Relaxed structures from a DFT study of these cases:
- bis(ethylcyclopentadienyl)ruthenium adsorbed on a full inhibitor layer of hexafluoroacetylacetone (enol) (bound by Hhfac → C5HO2F6* + ½ H2; 2.7 per nm²) on bare Cu(111)
- the reaction Ru(EtCp)2 → C14H17Ru* + H* (by C-H scission; Ru(EtCp)2 = bis(ethylcyclopentadienyl)ruthenium) at a full inhibitor layer of hexafluoroacetylacetone (enol) (bound by Hhfac → C5HO2F6* + ½ H2; 2.7 per nm²) on bare Cu(111)
- the reaction [C5HF6O2]* + Ru(EtCp)2 → EtCp* + [C5HF6O2]Ru(EtCp)* (Ru(EtCp)2 = bis(ethylcyclopentadienyl)ruthenium) at a full inhibitor layer of hexafluoroacetylacetone (enol) (bound by Hhfac → C5HO2F6* + ½ H2; 2.7 per nm²) on bare Cu(111)
- bis(ethylcyclopentadienyl)ruthenium adsorbed on a full inhibitor layer of hexafluoroacetylacetone (enol) (bound by Hhfac → C5HO2F6* + ½ H2; 2.7 per nm²), less one molecule per cell, on bare Cu(111)
- the reaction Ru(EtCp)2 → C14H17Ru* + H* (by C-H scission; Ru(EtCp)2 = bis(ethylcyclopentadienyl)ruthenium) at a full inhibitor layer of hexafluoroacetylacetone (enol) (bound by Hhfac → C5HO2F6* + ½ H2; 2.7 per nm²), less one molecule per cell, on bare Cu(111)

They can include metastable forms and reference structures, such as a clean host or a free molecule. Learned potentials proposed many of the starting structures, and made any amorphous part.

A slab (C15Cu108F18H3O6), relaxed in r2SCAN+rVV10 with the first 54 atoms held:
150
Lattice="13.0813 0 0 -6.5407 11.3288 0 0 0 25" pbc="T T F"
Cu 2.907 0 6
Cu 7.267 0 6
Cu 11.628 0 6
Cu 0.727 1.259 6
Cu 5.087 1.259 6
Cu 9.448 1.259 6
Cu -1.454 2.518 6
Cu 2.907 2.518 6
Cu 7.267 2.518 6
Cu 0.727 3.776 6
Cu 5.087 3.776 6
Cu 9.448 3.776 6
Cu -1.454 5.035 6
Cu 2.907 5.035 6
Cu 7.267 5.035 6
Cu -3.634 6.294 6
Cu 0.727 6.294 6
Cu 5.087 6.294 6
Cu -1.454 7.553 6
Cu 2.907 7.553 6
Cu 7.267 7.553 6
Cu -3.634 8.811 6
Cu 0.727 8.811 6
Cu 5.087 8.811 6
Cu -5.814 10.07 6
Cu -1.453 10.07 6
Cu 2.907 10.07 6
Cu 1.454 0 8.056
Cu 5.814 0 8.056
Cu 10.174 0 8.056
Cu -0.727 1.259 8.056
Cu 3.634 1.259 8.056
Cu 7.994 1.259 8.056
Cu 1.454 2.518 8.056
Cu 5.814 2.518 8.056
Cu 10.174 2.518 8.056
Cu -0.727 3.776 8.056
Cu 3.634 3.776 8.056
Cu 7.994 3.776 8.056
Cu -2.907 5.035 8.056
Cu 1.454 5.035 8.056
Cu 5.814 5.035 8.056
Cu -0.727 6.294 8.056
Cu 3.634 6.294 8.056
Cu 7.994 6.294 8.056
Cu -2.907 7.553 8.056
Cu 1.454 7.553 8.056
Cu 5.814 7.553 8.056
Cu -5.087 8.811 8.056
Cu -0.727 8.811 8.056
Cu 3.634 8.811 8.056
Cu -2.907 10.07 8.056
Cu 1.454 10.07 8.056
Cu 5.814 10.07 8.056
Cu 2.177 1.245 10.118
Cu 6.535 1.249 10.085
Cu 10.892 1.247 10.082
Cu -0.011 2.513 10.087
Cu 4.341 2.508 10.098
Cu 8.716 2.506 10.087
Cu 2.168 3.763 10.096
Cu 6.541 3.763 10.083
Cu 10.888 3.765 10.085
Cu -0.001 5.033 10.117
Cu 4.35 5.029 10.119
Cu 8.718 5.023 10.082
Cu -2.185 6.281 10.084
Cu 2.167 6.283 10.127
Cu 6.52 6.271 10.106
Cu -4.355 7.543 10.091
Cu -0.003 7.529 10.102
Cu 4.362 7.532 10.113
Cu -2.181 8.818 10.129
Cu 2.178 8.8 10.095
Cu 6.537 8.799 10.117
Cu 4.348 10.047 10.104
Cu -4.361 10.056 10.102
Cu -0.027 10.069 10.109
Cu -2.187 11.308 10.127
Cu 2.181 11.307 10.106
Cu 6.539 11.303 10.094
Cu 2.9 0.018 12.139
Cu 7.269 0.014 12.116
Cu 11.612 0.018 12.108
Cu 0.682 1.253 12.095
Cu 5.106 1.266 12.117
Cu 9.441 1.262 12.13
Cu 7.278 2.502 12.133
Cu 11.594 2.507 12.129
Cu 0.659 3.749 12.121
Cu 5.127 3.732 12.099
Cu 9.438 3.752 12.134
Cu -1.497 5.008 12.124
Cu 2.917 5.023 12.114
Cu 7.293 4.992 12.117
Cu 9.443 6.249 12.128
Cu -1.481 7.515 12.119
Cu 2.874 7.531 12.101
Cu 7.275 7.497 12.096
Cu -3.632 8.734 12.136
Cu 0.687 8.818 12.078
Cu 5.129 8.807 12.134
Cu 2.92 2.483 12.153
Cu 0.674 6.284 12.196
Cu 5.105 6.261 12.197
Cu -1.458 10.05 12.238
Cu 2.872 10.106 12.156
Cu 7.226 10.068 12.15
O 3.6 8.728 13.703
O -4.4 9.976 13.717
O 2.193 3.776 13.759
O 4.849 6.107 14.169
O 1.081 6.417 14.169
O -1.591 10.58 14.218
C 1.825 3.677 14.98
C 3.485 8.63 14.981
C -4.35 9.781 14.989
F 3.267 1.81 15.15
F 7.192 8 15.068
F 1.522 9.902 15.118
F 1.134 1.435 15.22
F 6.387 10.006 15.227
C 0.788 5.89 15.265
C 4.506 6.41 15.327
F 3.403 10.971 15.261
C -2.046 10.549 15.373
F -0.843 7.59 15.533
C 2.102 2.303 15.597
C 7.431 9.231 15.572
C 2.777 9.832 15.603
C 1.148 4.617 15.735
C 3.884 7.587 15.786
C -3.29 10.044 15.818
F 4.638 4.113 15.898
F 6.309 0.64 15.961
C -0.015 6.794 16.221
C 4.863 5.344 16.382
C -1.138 11.143 16.475
H 0.87 4.348 16.744
F 6.165 5.428 16.696
H 3.678 7.667 16.842
F 2.135 2.32 16.928
F 0.825 7.579 16.921
F 7.446 9.128 16.901
F 2.709 9.783 16.933
H -3.441 9.945 16.884
F -0.746 6.097 17.101
F -0.499 10.159 17.131
F 4.683 0.498 17.382
F 4.155 5.469 17.515
